Relaxed surfaces of AgIn5 (P4/mmm)

Miller indices refer to the conventional cell with roughly a = 3.3 Å, c = 14.1 Å. A slab's termination, or an adsorbate's site, needn't be the most stable one. Unless it was free, the lattice is the bulk crystal's, which may come from another functional.

A (001) slab (1 Ag and 5 In atoms), relaxed in r2SCAN with the first 2 atoms held:
6
Lattice="3.2765 0 0 0 3.2765 0 0 0 25.5456" pbc="T T F"
In 1.638 1.638 12.057
Ag 0 0 13.984
In 1.638 1.638 7.201
In 0 0 9.635
In 1.638 1.638 15.906
In 0 0 18.323

A (001) slab (1 Ag and 5 In atoms), relaxed in r2SCAN with the first 2 atoms held:
6
Lattice="3.2765 0 0 0 3.2765 0 0 0 25.5331" pbc="T T F"
In 0 0 12.045
In 1.638 1.638 14.48
In 0 0 7.133
In 1.638 1.638 9.595
Ag 0 0 16.37
In 1.638 1.638 18.377

A (103) slab (5 Ag and 25 In atoms), relaxed in r2SCAN:
30
Lattice="3.2765 0 0 0 16.7545 0 0 0 25.4062" pbc="T T F"
In 0 3.141 7.166
In 1.638 0.315 7.325
In 1.638 6.329 7.277
In 0 9.412 7.449
In 1.638 12.29 7.674
Ag 0 14.671 7.936
In 1.638 4.356 9.856
In 0 1.5 10.022
In 0 7.383 9.971
In 1.638 10.422 10.212
In 1.638 15.455 10.298
Ag 0 12.906 10.374
In 0 5.44 12.504
In 1.638 8.443 12.589
In 1.638 2.61 12.703
Ag 0 10.988 12.703
In 1.638 13.532 12.817
In 0 16.535 12.902
Ag 0 9.069 15.032
In 1.638 6.521 15.109
In 1.638 11.553 15.195
In 0 3.721 15.385
In 0 14.592 15.435
In 1.638 0.864 15.55
Ag 0 7.304 17.47
In 1.638 9.685 17.732
In 0 12.563 17.957
In 1.638 4.906 18.081
In 1.638 15.646 18.13
In 0 2.08 18.24
